Relaxed point defects in CuTh2Nb3O12 (C2/c)

Each is one defect in a periodic cell, named by the atoms that it adds and removes. Nearby atoms may have rearranged, and its site needn't be the most stable one. Unless it was free, the lattice is the bulk crystal's, which may come from another functional.

Nb in place of one O atom (Cu6Nb19O71Th12, charge +7), loosely relaxed in r2SCAN:
108
Lattice="0 11.2424 0 2.7814 0 -11.7024 -10.7208 5.6212 -0.1105" pbc="T T T"
O 0.171 11.079 -11.169
O -7.332 13.722 -11.204
O -0.19 2.473 -11.144
O -3.774 8.067 -11.145
O -6.952 11.091 -11.029
Nb -1.626 12.467 -10.996
O -3.344 5.404 -10.936
Nb 1.936 6.844 -10.855
Nb -5.231 6.853 -10.943
O -3.53 10.922 -10.788
Th -5.185 12.772 -10.825
O 0.069 5.307 -10.702
Th -1.633 7.167 -10.695
Th 1.885 1.475 -10.555
O -7.221 5.26 -10.581
O -6.705 7.963 -10.606
O -3.031 13.637 -10.636
O 0.538 8.044 -10.481
O -5.181 6.13 -9.157
O -1.584 11.686 -9.219
O -5.242 14.631 -9.236
O 1.713 3.326 -9.087
Cu -3.083 3.819 -9.14
O 1.949 6.092 -9.066
O -1.875 8.916 -9.108
Cu -6.825 9.19 -8.974
Nb -3.263 10.142 -8.965
Nb 0.3 4.503 -8.865
Nb -6.699 15.697 -8.864
Cu 0.426 8.964 -8.675
O -4.716 11.961 -8.695
O -1.299 6.126 -8.592
O -4.753 9.063 -8.592
O -8.145 14.541 -8.452
O -1.179 3.36 -8.431
O 1.585 0.527 -8.271
O -7.059 7.969 -7.299
Th -4.885 7.159 -7.159
Th -1.216 12.502 -7.187
O -6.59 5.341 -7.064
O -3.069 10.854 -7.076
Th -8.33 12.595 -7.116
O 0.617 5.205 -6.989
Nb -4.848 12.307 -6.871
O -3.302 5.347 -6.85
Nb -1.224 6.588 -6.793
Nb -8.44 6.793 -6.775
O 0.181 7.881 -6.834
O -6.428 11.026 -6.744
O -6.106 13.682 -6.594
O -2.636 7.842 -6.434
O 0.668 2.22 -6.262
O -0.479 10.416 -6.175
O -3.256 13.419 -6.241
O -5.004 8.882 -5.424
O -8.55 5.517 -5.293
O -8.548 14.128 -5.326
O -1.291 5.247 -5.24
Nb -3.237 4.893 -4.994
Nb -6.51 9.98 -5.048
O -8.388 11.424 -4.963
Th -6.669 4.172 -4.89
O -4.862 6.074 -4.871
O -7.89 8.722 -4.935
Nb 0.525 9.49 -4.924
Th -2.796 9.601 -4.934
O -4.54 11.52 -4.924
Th 0.739 4.096 -4.807
O -1.62 12.241 -4.781
O -4.329 3.395 -4.367
O -0.884 8.378 -4.285
Nb -3.37 12.905 -4.199
O -6.714 13.466 -3.473
O -6.535 10.678 -3.302
O 0.278 10.662 -3.318
O 0.659 2.286 -3.239
O -2.955 5.562 -3.208
O -3.544 8.293 -3.19
Nb -8.248 12.344 -3.13
Nb -0.7 1.083 -2.874
Nb -4.734 6.878 -2.944
Cu -8.192 7.6 -2.877
O -9.871 10.823 -2.885
O -2.702 11.1 -2.89
O -2.232 2.523 -2.813
O -6.332 5.176 -2.842
O -9.489 13.684 -2.778
O -6.279 7.902 -2.658
Cu -0.96 7.352 -2.553
Cu -5.396 12.865 -2.298
O -4.844 3.397 -1.262
O -1.335 9.07 -1.291
O -7.959 11.692 -1.296
O -4.463 6.117 -1.158
O -8.515 8.958 -1.186
O -0.567 0.56 -1.065
Th -2.728 4.295 -1.14
Th -6.378 9.775 -1.148
Nb -2.831 10.158 -1.096
O -4.63 11.637 -1.091
Th -9.87 15.433 -1.118
Nb -6.301 4.58 -0.973
O -1.001 6.085 -0.973
Nb -9.914 10.178 -1.007
O -8.174 5.917 -0.934
O -7.708 14.54 -0.737
O -0.647 3.376 -0.6
O -4.236 8.957 -0.634

Nb in place of one O atom (Cu6Nb19O71Th12, charge -1), loosely relaxed in r2SCAN:
108
Lattice="0 11.2424 0 2.7814 0 -11.7024 -10.7208 5.6212 -0.1105" pbc="T T T"
O -0.2 2.392 -11.258
O -7.37 13.604 -11.153
O -3.78 7.943 -11.142
Nb -1.566 12.307 -11
O -3.36 5.297 -10.887
Nb -5.216 6.7 -10.889
O -6.97 10.93 -10.886
O 0.189 10.99 -10.856
Nb 1.917 6.753 -10.8
O -3.141 13.567 -10.784
O -7.135 5.219 -10.68
O -3.539 10.784 -10.672
Th 1.926 1.442 -10.623
O 0.035 5.244 -10.636
Th -1.667 7.04 -10.642
O -6.626 7.935 -10.593
Th -5.271 12.639 -10.563
O 0.494 7.931 -10.491
O 1.69 3.325 -9.164
O -5.46 14.551 -9.172
O -5.214 6.081 -9.055
O -1.792 8.957 -9.149
O -1.806 11.821 -9.057
Cu -3.225 3.405 -8.968
O 1.943 6.114 -8.975
Cu -6.8 9.092 -8.9
Nb 0.301 4.519 -8.775
Cu 0.341 9.11 -8.775
Nb -3.207 10.146 -8.818
Nb -6.859 15.759 -8.825
O -8.483 6.128 -8.631
O -1.315 6.132 -8.554
O -1.131 3.341 -8.509
O -4.634 8.941 -8.481
O -4.918 11.683 -8.54
O -8.283 14.582 -8.491
O -7.047 7.982 -7.171
O -3.486 13.593 -7.156
O -6.582 5.261 -6.987
Th -4.901 7.111 -6.998
O 0.108 7.973 -7.034
Th -8.473 12.683 -6.981
Th -1.336 12.698 -6.998
O 0.569 5.232 -6.93
O -2.963 10.866 -6.945
Nb -8.481 6.795 -6.812
O -6.737 11.003 -6.751
O -3.145 5.409 -6.75
Nb -1.33 6.799 -6.732
O 0.418 10.998 -6.729
Nb -4.903 12.412 -6.745
O 0.797 2.413 -6.505
O -2.767 8.032 -6.483
O -6.354 13.643 -6.533
O -1.571 3.259 -5.322
O -5.153 8.867 -5.293
O -8.738 14.486 -5.342
Nb -2.977 4.526 -5.057
O -8.346 5.895 -5.107
O -4.753 11.502 -5.06
O -1.169 5.892 -5.031
Nb -6.604 10.107 -5.045
Nb 0.552 10.116 -5.003
O -8.518 11.575 -4.882
O -4.404 3.302 -4.803
Th -6.603 4.148 -4.832
Th 0.564 4.147 -4.775
O -4.878 6.012 -4.842
O -8.007 8.863 -4.809
Th -3.016 9.829 -4.81
O -1.295 11.643 -4.82
O -0.872 8.914 -4.688
O -6.918 13.581 -3.383
O 0.424 2.245 -3.327
O -3.239 7.948 -3.287
O -2.984 5.162 -3.212
O -6.665 10.724 -3.216
O 0.568 10.717 -3.155
Nb -4.638 6.726 -3.001
Cu -8.226 7.711 -3.049
Nb -1.023 1.088 -2.944
Cu -1.116 7.842 -2.91
Nb -8.341 12.282 -2.946
Cu -4.381 2.776 -2.847
O -6.358 5.237 -2.836
O -9.868 10.691 -2.756
O -2.598 10.809 -2.77
O -6.064 7.905 -2.664
O -2.326 2.408 -2.624
O -9.754 13.476 -2.608
O -8.466 8.843 -1.285
Nb -6.159 13.17 -1.29
O -1.383 8.949 -1.172
O -4.661 11.408 -1.161
Th -9.919 15.371 -1.153
Th -2.648 4.197 -1.09
O -4.414 5.93 -1.143
Th -6.323 9.681 -1.122
O -0.781 11.66 -1.075
Nb -6.286 4.57 -1.027
O -7.936 11.6 -1.041
O -8.193 5.845 -0.895
Nb -9.864 10.062 -0.909
Nb -2.844 10.162 -0.92
O -0.965 5.851 -0.823
O -7.792 14.44 -0.772
O -0.568 3.216 -0.581
O -4.196 8.818 -0.578

Nb in place of one O atom (Cu6Nb19O71Th12, charge +2, atomic moments summing to 0.7 μB), loosely relaxed in r2SCAN:
108
Lattice="0 11.2424 0 2.7814 0 -11.7024 -10.7208 5.6212 -0.1105" pbc="T T T"
O -0.274 2.385 -11.167
O -3.079 13.527 -11.156
O -7.313 13.576 -11.177
O -3.786 7.991 -11.121
O -3.377 5.337 -10.852
Nb -5.236 6.762 -10.882
O -6.905 10.91 -10.949
O 0.069 10.99 -10.937
Nb -1.616 12.31 -10.867
Nb 1.932 6.751 -10.815
O -7.111 5.23 -10.694
Th 1.895 1.403 -10.605
O -0.007 5.233 -10.627
Th -1.661 7.052 -10.628
O -6.686 7.966 -10.622
O -3.488 10.854 -10.62
Th -5.228 12.667 -10.594
O 0.514 7.953 -10.513
O -1.814 8.993 -9.151
O -5.304 14.652 -9.222
O 1.599 3.271 -9.147
O -5.221 6.159 -9.065
O 1.969 6.078 -9.018
O -1.707 11.858 -9.015
Cu -6.98 9.052 -8.906
Nb 0.233 4.514 -8.772
Cu 0.28 9.055 -8.778
Nb -3.249 10.137 -8.768
Nb -6.812 15.757 -8.843
Cu -3.357 3.818 -8.621
O -8.486 6.087 -8.632
O -4.898 11.74 -8.557
O -1.253 3.415 -8.46
O -1.324 6.164 -8.548
O -4.658 8.95 -8.485
O -8.179 14.527 -8.545
O -7.086 8.016 -7.16
O 0.133 7.976 -7.068
O -3.481 13.611 -7.08
O -6.566 5.287 -7.012
Th -4.923 7.145 -6.978
Th -8.447 12.68 -7.011
O 0.553 5.253 -6.934
O -3.004 10.893 -6.923
Th -1.344 12.755 -6.909
O -3.154 5.395 -6.776
Nb -8.498 6.801 -6.823
Nb -1.315 6.819 -6.722
O -6.661 11.035 -6.687
O 0.384 11.042 -6.696
Nb -4.896 12.426 -6.737
O -6.328 13.675 -6.578
O 0.79 2.438 -6.457
O -2.774 8.045 -6.498
O -8.73 14.515 -5.39
O -5.15 8.938 -5.275
O -1.586 3.278 -5.247
O -8.342 5.926 -5.109
Nb -3.008 4.552 -5.036
O -1.185 5.93 -4.999
Nb 0.569 10.128 -5.005
Nb -6.608 10.161 -4.966
Th -6.589 4.208 -4.874
O -8.493 11.568 -4.877
O -4.684 11.633 -4.941
O -4.428 3.351 -4.781
Th 0.555 4.185 -4.772
O -4.847 6.064 -4.826
Th -3.006 9.777 -4.805
O -7.996 8.912 -4.697
O -0.859 8.926 -4.745
O -1.355 11.651 -4.745
Cu -4.025 12.89 -3.567
O -6.911 13.599 -3.521
O -3.15 7.89 -3.273
O 0.319 2.318 -3.239
O -3.015 5.114 -3.159
O -6.548 10.859 -3.154
O 0.543 10.751 -3.144
Nb -4.604 6.728 -2.969
Cu -1.093 7.671 -3.011
Cu -8.117 7.77 -3.018
Nb -8.412 12.311 -2.957
Nb -1.017 1.082 -2.907
O -6.265 5.205 -2.794
O -9.83 10.705 -2.709
O -2.758 10.714 -2.682
O -9.811 13.52 -2.669
O -6.015 7.932 -2.636
O -2.505 2.258 -2.541
Nb -6.197 13.103 -1.669
O -8.462 8.835 -1.274
O -1.286 8.816 -1.151
Th -9.856 15.378 -1.163
Th -2.723 4.15 -1.098
O -4.429 5.908 -1.101
Th -6.332 9.712 -1.085
O -0.826 11.545 -1.058
Nb -6.315 4.617 -0.97
O -4.759 11.596 -0.993
O -7.826 11.683 -1.049
O -8.146 5.839 -0.896
Nb -9.925 9.979 -0.897
Nb -2.694 9.996 -0.926
O -7.728 14.396 -0.917
O -0.997 5.763 -0.793
O -0.652 3.133 -0.612
O -4.186 8.844 -0.632

Nb in place of one O atom (Cu6Nb19O71Th12, charge +4, atomic moments summing to 0.9 μB), loosely relaxed in r2SCAN:
108
Lattice="0 11.2424 0 2.7814 0 -11.7024 -10.7208 5.6212 -0.1105" pbc="T T T"
O -7.268 13.59 -11.194
O -0.295 2.387 -11.131
O -3.8 8.064 -11.116
O -3.057 13.525 -11.137
O -6.79 10.917 -11.036
O 0.026 10.98 -10.977
O -3.422 5.474 -10.868
Nb -5.269 6.869 -10.874
Nb 1.954 6.787 -10.839
Nb -1.618 12.285 -10.837
O -7.111 5.264 -10.709
O -6.736 8.055 -10.653
Th 1.862 1.388 -10.586
O -0.036 5.263 -10.628
Th -1.658 7.1 -10.608
O -3.445 10.874 -10.639
Th -5.197 12.714 -10.556
O 0.538 7.998 -10.545
O -5.28 14.69 -9.203
O 1.583 3.276 -9.15
O 2.021 6.082 -9.078
O -5.267 6.22 -9.094
O -1.803 9.003 -9.141
O -1.704 11.859 -8.993
Cu -7.013 9.075 -8.876
Nb -6.813 15.774 -8.858
Nb 0.199 4.503 -8.784
Cu 0.277 9.057 -8.766
Nb -3.257 10.132 -8.772
O -8.49 6.088 -8.615
O -1.35 6.166 -8.552
O -4.905 11.722 -8.558
O -8.16 14.527 -8.561
Cu -3.39 3.887 -8.454
O -4.657 8.943 -8.495
O -1.268 3.409 -8.429
O -7.076 8.015 -7.145
O 0.137 7.972 -7.065
O -6.538 5.274 -7.023
O 0.543 5.257 -6.96
Th -4.907 7.13 -6.988
Th -8.448 12.675 -7.048
O -3.505 13.578 -7.027
O -3.024 10.87 -6.92
Th -1.356 12.738 -6.884
O -3.16 5.343 -6.789
Nb -8.5 6.813 -6.81
Nb -1.301 6.803 -6.724
O -6.695 10.992 -6.683
O 0.373 11.034 -6.664
Nb -4.905 12.375 -6.724
O -6.329 13.633 -6.551
O 0.774 2.433 -6.455
O -2.764 8.017 -6.491
O -8.708 14.494 -5.373
O -5.14 8.875 -5.262
O -1.605 3.253 -5.221
O -8.328 5.909 -5.114
Nb -3.017 4.538 -5.019
O -1.195 5.905 -4.996
Nb -6.611 10.067 -5.001
Nb 0.59 10.11 -4.993
Th -6.583 4.198 -4.911
O -8.579 11.577 -4.895
O -4.711 11.57 -4.926
Th 0.523 4.159 -4.779
O -4.818 6.041 -4.841
Th -2.991 9.743 -4.807
O -4.436 3.339 -4.717
O -8.039 8.865 -4.724
O -0.841 8.909 -4.73
O -1.398 11.646 -4.709
Cu -3.98 12.807 -3.622
O -6.852 13.551 -3.457
O -3.136 7.876 -3.269
O 0.255 2.335 -3.197
O -6.653 10.78 -3.2
O -3.011 5.107 -3.135
O 0.54 10.76 -3.139
Nb -4.584 6.714 -3.001
Cu -1.074 7.656 -3.042
Cu -8.101 7.771 -3.033
Nb -8.428 12.254 -3.029
Nb -1.05 1.073 -2.883
O -6.299 5.252 -2.844
O -9.767 10.702 -2.668
O -9.746 13.516 -2.717
O -5.984 7.923 -2.616
O -2.78 10.658 -2.649
O -2.584 2.219 -2.502
Nb -6.11 13.203 -1.64
O -8.425 8.839 -1.296
O -1.221 8.731 -1.193
Th -9.841 15.386 -1.168
Th -2.712 4.154 -1.06
O -4.487 5.838 -1.108
Th -6.305 9.728 -1.12
O -4.808 11.731 -1.075
O -7.69 11.889 -1.102
Nb -6.38 4.832 -0.977
O -0.842 11.487 -1.048
O -8.164 5.896 -0.917
Nb -9.942 9.896 -0.871
Nb -2.626 9.919 -0.927
O -7.628 14.507 -0.921
O -0.975 5.715 -0.773
O -0.697 3.076 -0.612
O -4.182 8.85 -0.641

Nb in place of one O atom (Cu6Nb19O71Th12, charge +6, atomic moments summing to 0.8 μB), loosely relaxed in r2SCAN:
108
Lattice="0 11.2424 0 2.7814 0 -11.7024 -10.7208 5.6212 -0.1105" pbc="T T T"
O 0.18 11.076 -11.172
O -7.323 13.725 -11.198
O -0.19 2.466 -11.144
O -3.765 8.06 -11.15
O -6.952 11.094 -11.028
Nb -1.619 12.45 -11.007
O -3.33 5.395 -10.919
Nb -5.222 6.848 -10.918
Nb 1.944 6.848 -10.856
O -3.525 10.907 -10.798
Th -5.178 12.757 -10.819
O 0.071 5.313 -10.697
Th -1.625 7.163 -10.7
Th 1.889 1.478 -10.555
O -7.211 5.263 -10.571
O -6.695 7.961 -10.583
O -3.025 13.623 -10.647
O 0.544 8.046 -10.485
Cu -3.071 3.831 -9.178
O -1.581 11.686 -9.228
O -5.235 14.616 -9.233
O 1.714 3.329 -9.085
O -5.161 6.119 -9.136
O 1.954 6.1 -9.067
O -1.865 8.923 -9.132
Nb -3.271 10.131 -8.965
Nb 0.307 4.518 -8.854
Cu -6.821 9.166 -8.931
Nb -6.695 15.682 -8.861
Cu 0.421 8.962 -8.676
O -4.749 11.916 -8.705
O -1.277 6.149 -8.585
O -4.737 9.025 -8.584
O -8.151 14.539 -8.465
O -1.176 3.377 -8.443
O 1.585 0.528 -8.284
O -7.044 7.955 -7.278
Th -1.24 12.529 -7.194
O -6.595 5.328 -7.072
Th -4.871 7.131 -7.119
O -3.067 10.853 -7.094
Th -8.334 12.6 -7.105
O 0.631 5.21 -6.992
Nb -4.846 12.331 -6.876
O -3.234 5.37 -6.824
Nb -1.237 6.623 -6.778
Nb -8.452 6.799 -6.784
O 0.181 7.912 -6.833
O -6.461 11.023 -6.738
O -6.147 13.677 -6.607
O -2.639 7.894 -6.464
O -3.29 13.452 -6.376
O 0.67 2.24 -6.291
O -0.506 10.444 -6.159
O -5.008 8.893 -5.421
O -8.567 5.534 -5.31
O -8.563 14.136 -5.317
O -1.23 5.342 -5.202
Nb -6.521 9.984 -5.06
Nb -3.165 4.816 -4.989
O -4.495 11.579 -4.966
Th -6.67 4.185 -4.892
O -4.899 6.018 -4.869
O -7.904 8.73 -4.939
Nb 0.509 9.493 -4.932
Th -2.816 9.647 -4.937
O -8.409 11.43 -4.949
Th 0.72 4.095 -4.806
O -1.598 12.339 -4.794
O -4.445 3.394 -4.388
O -0.901 8.397 -4.288
Nb -3.354 13.035 -4.205
O -6.741 13.467 -3.453
O -6.518 10.686 -3.313
O 0.287 10.66 -3.315
O 0.644 2.286 -3.23
O -2.967 5.501 -3.208
O -3.539 8.246 -3.224
Nb -8.255 12.344 -3.123
Nb -4.741 6.845 -2.982
Nb -0.712 1.071 -2.876
Cu -8.198 7.603 -2.876
O -9.88 10.805 -2.873
O -2.648 11.05 -2.9
O -6.377 5.169 -2.821
O -9.506 13.672 -2.759
O -2.276 2.465 -2.685
O -6.275 7.895 -2.68
Cu -0.972 7.358 -2.553
Cu -5.397 12.856 -2.304
O -4.846 3.39 -1.266
O -1.32 9.053 -1.275
O -7.961 11.671 -1.292
O -4.474 6.107 -1.17
O -8.508 8.947 -1.177
Th -6.367 9.762 -1.165
O -0.555 0.551 -1.059
Th -2.727 4.291 -1.126
Nb -2.813 10.149 -1.101
O -4.617 11.617 -1.104
Th -9.858 15.432 -1.114
Nb -6.295 4.574 -0.966
O -1.002 6.085 -0.969
Nb -9.905 10.171 -1.002
O -8.172 5.915 -0.903
O -4.223 8.946 -0.653
O -7.706 14.536 -0.726
O -0.638 3.375 -0.574

Nb in place of one Cu atom (Cu5Nb19O72Th12, charge +4), loosely relaxed in r2SCAN:
108
Lattice="0 11.2424 0 2.7814 0 -11.7024 -10.7208 5.6212 -0.1105" pbc="T T T"
O -0.14 2.328 -11.129
O -3.708 8.04 -11.131
O -7.356 13.67 -11.135
O -6.963 11.029 -10.963
O -3.386 5.391 -10.926
Nb -5.162 6.797 -10.934
Nb 1.945 6.799 -10.818
Nb -1.676 12.488 -10.825
O -7.135 5.266 -10.69
Th -1.613 7.044 -10.665
O -3.488 10.924 -10.651
Th -5.243 12.684 -10.716
Th 1.998 1.513 -10.646
O 0.034 5.269 -10.64
O -6.588 8.005 -10.591
O 0.477 10.654 -10.587
O -3.098 13.655 -10.49
O 0.514 8.024 -10.251
O 1.71 3.333 -9.119
O -5.266 6.069 -9.096
O -1.612 9.122 -9.121
O -1.402 11.712 -9.072
O -5.553 14.501 -9.134
O 1.997 6.105 -9.019
Cu -6.9 9.163 -8.914
Nb -6.806 15.809 -8.892
Cu -3.205 3.537 -8.787
Nb 0.302 4.535 -8.795
Nb 0.304 9.738 -8.798
Nb -3.319 10.188 -8.809
O -1.403 6.103 -8.57
O -4.579 8.885 -8.565
O -4.854 11.693 -8.603
O -8.507 14.733 -8.576
O 1.987 0.457 -8.521
O -1.108 3.335 -8.474
O 0.084 8.021 -7.336
O -7.032 8.029 -7.218
O -6.64 5.301 -7.051
O -3.532 13.627 -7.113
O 0.569 5.265 -6.95
Th -4.885 7.061 -6.982
O 0.12 10.649 -7.003
O -2.988 10.887 -7.011
Th -8.508 12.664 -7.035
Nb -8.45 6.858 -6.877
Th -1.398 12.755 -6.944
Nb -1.347 6.799 -6.773
O -6.733 11.015 -6.774
Nb -4.959 12.422 -6.765
O -3.166 5.404 -6.736
O -2.769 8.047 -6.569
O -6.413 13.664 -6.567
O 0.741 2.327 -6.462
O -8.802 14.446 -5.384
O -1.614 3.229 -5.259
O -8.507 5.833 -5.264
O -5.158 8.86 -5.335
O -1.174 5.901 -5.082
Nb -6.613 10.082 -5.063
O -4.736 11.528 -5.092
Nb -3.062 4.462 -5.033
Nb 0.47 10.035 -5.023
O -8.518 11.587 -4.868
Th -6.663 4.182 -4.849
Th 0.513 4.154 -4.765
O -4.967 5.99 -4.832
O -0.891 8.781 -4.752
O -8.029 8.853 -4.79
Th -3.046 9.759 -4.823
O -1.285 11.551 -4.834
O -4.509 3.283 -4.738
O -6.881 13.561 -3.373
O 0.33 2.23 -3.271
O -3.203 7.856 -3.342
O -6.579 10.743 -3.252
O -3.008 5.098 -3.217
O 0.509 10.636 -3.187
Nb -4.652 6.716 -2.979
Cu -8.256 7.833 -2.997
Nb -8.253 12.34 -3.017
Cu -4.625 13.432 -3
Nb -1.088 1.061 -2.945
Cu -1.101 7.639 -2.943
O -9.896 10.718 -2.782
O -6.321 5.119 -2.742
O -2.692 10.637 -2.703
O -9.704 13.478 -2.655
O -2.507 2.228 -2.612
O -6.02 7.939 -2.617
O -8.393 8.908 -1.256
O -4.872 3.227 -1.207
O -7.941 11.612 -1.164
Th -9.86 15.38 -1.176
Th -2.696 4.155 -1.124
O -4.383 5.965 -1.127
O -1.295 8.781 -1.133
Th -6.238 9.805 -1.145
O -0.897 11.551 -1.054
Nb -9.841 10.086 -0.966
Nb -6.289 4.455 -0.932
O -8.164 5.902 -0.903
Nb -2.654 10.039 -0.867
O -1.01 5.907 -0.809
O -4.395 11.457 -0.733
O -7.749 14.48 -0.664
O -0.568 3.234 -0.626
O -4.102 8.828 -0.611

Nb in place of one Cu atom (Cu5Nb19O72Th12, charge +3, atomic moments summing to 0.9 μB), loosely relaxed in r2SCAN:
108
Lattice="0 11.2424 0 2.7814 0 -11.7024 -10.7208 5.6212 -0.1105" pbc="T T T"
O -0.152 2.312 -11.157
O -3.725 8.038 -11.13
O -7.307 13.69 -11.123
O -6.939 11.054 -10.976
O -3.359 5.394 -10.89
Nb -5.163 6.789 -10.895
Nb 1.959 6.859 -10.821
O 0.32 10.789 -10.767
Nb -1.566 12.323 -10.81
Th 1.982 1.5 -10.674
O -7.142 5.247 -10.677
Th -1.616 7.08 -10.656
Th -5.166 12.67 -10.716
O 0.004 5.291 -10.638
O -6.602 7.984 -10.591
O -3.426 10.864 -10.628
O -2.971 13.507 -10.423
O 0.537 8.107 -10.282
O 1.693 3.346 -9.159
O -1.703 9.059 -9.169
O -5.257 6.045 -9.082
O -5.469 14.474 -9.142
O 1.975 6.128 -9.042
O -1.21 11.591 -8.986
Cu -6.99 9.118 -8.9
Nb -6.796 15.715 -8.905
Cu -3.125 3.495 -8.801
Nb 0.301 4.551 -8.796
Nb 0.301 9.811 -8.794
Nb -3.324 10.094 -8.797
O 1.804 0.347 -8.603
O -4.651 8.852 -8.559
O -4.865 11.666 -8.618
O -1.379 6.127 -8.549
O -8.417 14.678 -8.533
O -1.09 3.343 -8.435
O -7.151 7.885 -7.28
O 0.061 8.107 -7.306
O -6.697 5.243 -7.075
O -3.519 13.604 -7.113
O 0.596 5.292 -6.955
Th -4.956 7.048 -6.985
O -2.978 10.867 -7.024
Th -8.505 12.701 -7.045
Nb -8.556 6.7 -6.889
Th -1.382 12.74 -6.915
Nb -1.359 6.856 -6.771
O 0.278 10.786 -6.82
O -6.762 11.014 -6.812
Nb -4.958 12.409 -6.805
O -3.185 5.432 -6.725
O -2.812 8.067 -6.576
O -6.394 13.659 -6.573
O 0.752 2.313 -6.435
O -5.203 8.866 -5.385
O -1.601 3.263 -5.256
O -8.785 14.423 -5.339
O -8.453 5.829 -5.188
O -1.163 5.938 -5.096
Nb -6.631 10.117 -5.085
O -4.754 11.517 -5.123
Nb -3.052 4.495 -5.031
Nb 0.485 10.013 -4.978
O -8.485 11.611 -4.866
Th -6.652 4.162 -4.847
Th 0.535 4.18 -4.78
O -5.006 5.993 -4.836
O -8.034 8.895 -4.803
Th -3.071 9.77 -4.826
O -1.325 11.568 -4.811
O -4.48 3.301 -4.736
O -0.916 8.783 -4.709
O -3.308 7.905 -3.358
O -6.794 13.536 -3.36
O 0.327 2.258 -3.281
O -6.56 10.736 -3.251
O -3.014 5.14 -3.215
O 0.513 10.672 -3.168
Nb -4.712 6.722 -2.982
Cu -8.292 7.819 -3.023
Nb -8.197 12.344 -3.016
Cu -4.621 13.431 -2.979
Nb -1.093 1.079 -2.944
Cu -1.102 7.69 -2.928
O -9.888 10.761 -2.785
O -6.342 5.113 -2.747
O -2.691 10.67 -2.719
O -2.517 2.254 -2.605
O -6.115 7.913 -2.636
O -9.599 13.526 -2.632
O -8.423 8.922 -1.261
O -4.868 3.273 -1.195
O -1.266 8.785 -1.161
Th -6.252 9.783 -1.151
O -7.9 11.614 -1.162
Th -9.83 15.394 -1.171
Th -2.718 4.179 -1.11
O -4.418 5.989 -1.132
O -0.858 11.57 -1.076
Nb -9.851 10.118 -0.967
Nb -6.271 4.495 -0.913
O -8.147 5.896 -0.874
Nb -2.668 10.018 -0.906
O -1.018 5.943 -0.795
O -4.447 11.451 -0.81
O -4.118 8.805 -0.658
O -0.583 3.267 -0.63
O -7.7 14.489 -0.611
